Relaxed structures: Fm-3m Au(111) on Pm-3m CuAu3(111)

4 cells of Au(111) on 1 of CuAu3(111), with [1-10] along [10-1]; the film is strained by −2.7% and −2.7% in the plane and +3.7% along its normal. The learned potential PET-MAD placed the film on the substrate, for up to three pairs of terminations. DFT then relaxed up to 6 Å on each side of the interface, with the rest of the substrate held and the rest of the film rigid, and the same atoms of each slab alone.

The interface (Au35Cu5), relaxed in r2SCAN+rVV10:
40
Lattice="5.6551 0 0 -2.8276 4.8975 0 0 0 35.84" pbc="T T F"
Au 1.398 0.812 7.128
Au 4.26 0.805 7.128
Au 2.833 3.287 7.128
Cu 0.002 3.27 7.306
Au 2.827 0.01 9.508
Cu 5.649 0.004 9.48
Au 1.422 2.447 9.506
Au 4.235 2.446 9.507
Au 0 1.633 11.806
Cu 2.827 1.633 11.806
Au -1.414 4.081 11.806
Au 1.414 4.081 11.806
Au 1.408 0.812 14.101
Au 4.24 0.809 14.107
Cu -0.005 3.261 14.097
Au 2.823 3.262 14.1
Au 1.386 2.45 16.387
Au 4.235 2.451 16.389
Au -0.017 4.88 16.39
Cu 2.809 4.893 16.442
Au -0.039 1.611 18.741
Au -1.464 4.08 18.737
Au 1.386 4.08 18.746
Au 2.787 1.625 18.817
Au 1.32 0.811 21.226
Au 4.156 0.81 21.23
Au -0.091 3.261 21.22
Au 2.737 3.265 21.229
Au 2.686 0.007 23.668
Au 5.513 0.007 23.668
Au 1.272 2.455 23.668
Au 4.099 2.455 23.668
Au -0.142 1.633 26.137
Au 2.686 1.633 26.137
Au -1.556 4.082 26.137
Au 1.272 4.082 26.137
Au 1.273 0.818 28.669
Au 4.101 0.818 28.669
Au -0.14 3.267 28.669
Au 2.687 3.267 28.669

The strained slab of Fm-3m Au(111) alone (Au20), relaxed in r2SCAN+rVV10:
20
Lattice="5.6551 0 0 -2.8276 4.8975 0 0 0 23.04" pbc="T T F"
Au -0.111 1.629 6.598
Au 2.716 1.629 6.598
Au -1.525 4.078 6.598
Au 1.302 4.078 6.598
Au 1.323 0.79 9.082
Au 4.15 0.79 9.082
Au -0.091 3.239 9.082
Au 2.736 3.239 9.082
Au 1.326 2.412 11.525
Au 4.154 2.412 11.525
Au -0.087 4.861 11.525
Au 2.74 4.861 11.525
Au -0.087 1.59 13.994
Au 2.74 1.59 13.994
Au -1.501 4.039 13.994
Au 1.326 4.039 13.994
Au 1.328 0.775 16.526
Au 4.155 0.775 16.526
Au -0.086 3.224 16.526
Au 2.742 3.224 16.526
